Relaxed surfaces of Pd2Pt (Pnma)

Miller indices refer to the conventional cell with roughly a = 7.8 Å, b = 2.8 Å, c = 8.3 Å. A slab's termination, or an adsorbate's site, needn't be the most stable one. Unless it was free, the lattice is the bulk crystal's, which may come from another functional.

A (210) slab (40 Pd and 20 Pt atoms), relaxed in r2SCAN+rVV10:
60
Lattice="8.2957 0 0 0 9.5372 0 0 0 23.2859" pbc="T T F"
Pd 2.047 1.197 7.128
Pd 7.605 1.195 7.119
Pd 0.695 3.618 7.1
Pd 6.236 3.598 7.109
Pd 2.101 5.966 7.128
Pd 4.839 5.964 7.119
Pd 3.453 8.387 7.1
Pd 6.208 8.367 7.109
Pt 4.842 1.242 7.198
Pt 3.458 3.58 7.222
Pt 7.602 6.011 7.198
Pt 0.69 8.349 7.222
Pt 0.696 0.408 9.432
Pd 3.455 0.406 9.399
Pd 6.212 0.399 9.402
Pd 2.046 2.778 9.411
Pt 4.856 2.796 9.438
Pd 7.612 2.789 9.375
Pd 0.693 5.174 9.399
Pt 3.451 5.177 9.432
Pd 6.231 5.168 9.402
Pd 2.102 7.547 9.411
Pd 4.832 7.558 9.375
Pt 7.588 7.564 9.438
Pt 0.697 1.978 11.641
Pd 6.206 1.99 11.636
Pd 2.058 4.363 11.65
Pt 4.845 4.375 11.644
Pd 7.609 4.365 11.636
Pt 3.451 6.747 11.641
Pd 6.238 6.759 11.636
Pd 2.09 9.132 11.65
Pd 4.834 9.134 11.636
Pt 7.599 9.144 11.644
Pd 3.461 1.988 11.65
Pd 0.687 6.757 11.65
Pt 0.708 3.558 13.848
Pt 3.44 8.326 13.848
Pd 2.083 1.185 13.884
Pd 4.841 1.179 13.887
Pt 7.599 1.176 13.854
Pd 3.464 3.564 13.911
Pd 6.193 3.575 13.875
Pt 4.844 5.945 13.854
Pd 7.603 5.948 13.887
Pd 2.065 5.954 13.884
Pd 0.684 8.333 13.911
Pd 6.25 8.344 13.875
Pt 3.454 0.342 16.088
Pt 7.606 2.773 16.064
Pt 0.694 5.111 16.088
Pt 4.838 7.542 16.064
Pd 0.691 0.389 16.167
Pd 6.248 0.387 16.158
Pd 4.842 2.735 16.186
Pd 2.088 2.755 16.176
Pd 3.457 5.158 16.167
Pd 6.195 5.156 16.158
Pd 2.06 7.524 16.176
Pd 7.601 7.504 16.186

A (203) slab (40 Pd and 20 Pt atoms), relaxed in r2SCAN+rVV10:
60
Lattice="2.7488 0 0 0 28.6685 0 0 0 23.3565" pbc="T T F"
Pd 2.062 0.488 7.115
Pd 0.687 2.908 7.129
Pd 2.062 19.443 7.106
Pd 0.687 21.885 7.134
Pd 2.062 24.305 7.077
Pd 0.687 26.729 7.107
Pt 2.062 5.28 7.242
Pd 0.687 7.654 7.156
Pt 0.687 12.338 7.243
Pd 2.062 14.706 7.178
Pt 0.687 17.084 7.22
Pt 2.062 10.018 7.285
Pd 0.687 25.131 9.332
Pt 0.687 1.223 9.375
Pd 2.062 17.925 9.434
Pd 0.687 20.314 9.365
Pt 2.062 22.72 9.36
Pt 2.062 27.514 9.385
Pd 2.062 3.586 9.458
Pt 0.687 5.987 9.484
Pd 2.062 8.362 9.481
Pd 2.062 13.139 9.485
Pd 0.687 15.513 9.476
Pd 0.687 10.75 9.581
Pd 2.062 1.98 11.638
Pt 0.687 18.707 11.644
Pd 2.062 21.08 11.631
Pt 0.687 23.472 11.574
Pd 2.062 25.877 11.597
Pd 0.687 4.375 11.718
Pd 2.062 6.764 11.706
Pd 0.687 13.944 11.725
Pt 2.062 16.317 11.712
Pd 0.687 28.26 11.65
Pd 0.687 9.147 11.76
Pt 2.062 11.552 11.783
Pd 2.062 24.274 13.775
Pt 2.062 0.369 13.873
Pd 0.687 2.77 13.899
Pd 0.687 17.099 13.923
Pd 2.062 19.511 13.88
Pd 0.687 21.885 13.871
Pd 0.687 26.662 13.876
Pt 2.062 5.132 13.981
Pt 0.687 7.51 13.972
Pd 2.062 9.893 14.024
Pt 0.687 12.304 13.996
Pd 2.062 14.71 13.992
Pt 0.687 1.076 16.115
Pt 2.062 17.94 16.136
Pt 2.062 22.686 16.113
Pt 0.687 25.006 16.072
Pd 2.062 3.447 16.227
Pd 0.687 5.867 16.241
Pd 2.062 8.295 16.25
Pd 2.062 13.139 16.222
Pd 0.687 20.318 16.179
Pd 2.062 27.37 16.201
Pd 0.687 10.72 16.28
Pd 0.687 15.581 16.251

A (102) slab (24 Pd and 12 Pt atoms), relaxed in r2SCAN+rVV10 with the first 14 atoms held:
36
Lattice="2.7488 0 0 0 17.6566 0 0 0 24.9185" pbc="T T F"
Pd 2.062 6.997 10.455
Pd 0.687 4.629 10.802
Pd 2.062 2.251 11.082
Pd 0.687 17.539 11.428
Pd 2.062 15.16 11.708
Pt 0.687 12.783 12.008
Pd 2.062 10.412 12.334
Pt 0.687 8.052 12.604
Pt 2.062 5.707 12.941
Pd 0.687 3.347 13.212
Pt 2.062 0.976 13.537
Pd 0.687 16.256 13.837
Pd 2.062 13.877 14.117
Pd 0.687 11.508 14.463
Pd 0.687 15.288 7.25
Pd 2.062 12.931 7.46
Pd 0.687 10.588 7.778
Pd 2.062 8.204 7.987
Pt 0.687 5.881 8.362
Pd 2.062 3.533 8.61
Pt 0.687 1.212 8.938
Pt 2.062 16.571 9.214
Pd 0.687 14.127 9.602
Pt 2.062 11.717 9.908
Pd 0.687 9.337 10.17
Pd 2.062 9.164 14.733
Pd 0.687 6.782 15.04
Pd 2.062 4.388 15.334
Pt 0.687 1.918 15.694
Pd 2.062 17.234 16.065
Pt 0.687 14.903 16.278
Pt 2.062 12.598 16.597
Pd 0.687 10.261 16.934
Pt 2.062 7.911 17.152
Pd 0.687 5.596 17.489
Pd 2.062 3.193 17.649

A (101) slab (16 Pd and 8 Pt atoms), relaxed in r2SCAN+rVV10 with the first 10 atoms held:
24
Lattice="2.7488 0 0 0 11.3821 0 0 0 25.1394" pbc="T T F"
Pd 2.062 2.847 10.451
Pd 0.687 5.189 10.952
Pd 2.062 7.543 11.386
Pd 0.687 9.885 11.885
Pd 2.062 0.857 12.319
Pd 0.687 3.199 12.82
Pt 2.062 5.546 13.3
Pd 0.687 7.896 13.755
Pt 2.062 10.218 14.258
Pt 0.687 1.164 14.693
Pd 0.687 9.37 7.243
Pt 2.062 0.303 7.696
Pd 0.687 2.633 8.032
Pt 2.062 4.92 8.573
Pt 0.687 7.209 8.912
Pd 2.062 9.512 9.564
Pt 0.687 0.514 10.011
Pd 2.062 3.472 15.178
Pt 0.687 5.844 15.595
Pd 2.062 8.208 16.201
Pd 0.687 10.529 16.638
Pd 2.062 1.464 17.09
Pd 0.687 3.767 17.546
Pd 2.062 6.103 17.875

A (103) slab (32 Pd and 16 Pt atoms), relaxed in r2SCAN+rVV10 with the first 21 atoms held:
48
Lattice="2.7488 0 0 0 24.8079 0 0 0 25.9566" pbc="T T F"
Pd 0.687 6.69 10.998
Pd 0.687 14.946 11.032
Pt 0.687 23.189 11.022
Pt 2.062 4.392 11.67
Pd 2.062 12.636 11.66
Pd 2.062 20.892 11.693
Pd 0.687 2.086 12.318
Pt 0.687 18.598 12.309
Pd 0.687 10.344 12.352
Pd 2.062 24.582 12.946
Pd 2.062 8.033 12.98
Pt 2.062 16.329 12.988
Pt 0.687 5.726 13.628
Pd 0.687 14.035 13.605
Pd 0.687 22.291 13.638
Pd 2.062 3.429 14.299
Pt 2.062 11.737 14.276
Pd 2.062 19.98 14.266
Pt 0.687 1.135 14.916
Pd 0.687 9.431 14.924
Pd 0.687 17.689 14.958
Pd 0.687 20.422 7.326
Pd 2.062 18.048 7.775
Pt 0.687 15.812 8.449
Pd 0.687 7.525 8.509
Pd 2.062 5.216 9.045
Pd 2.062 13.527 9.026
Pt 2.062 21.877 9.136
Pd 0.687 2.965 9.741
Pt 0.687 11.281 9.699
Pd 0.687 19.494 9.764
Pd 2.062 0.657 10.329
Pt 2.062 9.045 10.307
Pd 2.062 17.221 10.385
Pd 2.062 7.13 15.506
Pd 2.062 15.384 15.557
Pt 2.062 23.689 15.589
Pd 0.687 4.827 16.183
Pt 0.687 13.013 16.264
Pd 0.687 21.431 16.267
Pd 2.062 2.456 16.866
Pt 2.062 19.146 16.855
Pd 2.062 10.766 16.975
Pt 0.687 8.504 17.511
Pd 0.687 16.894 17.543
Pd 2.062 14.543 18.027
Pt 2.062 6.306 18.127
Pd 0.687 4.034 18.672
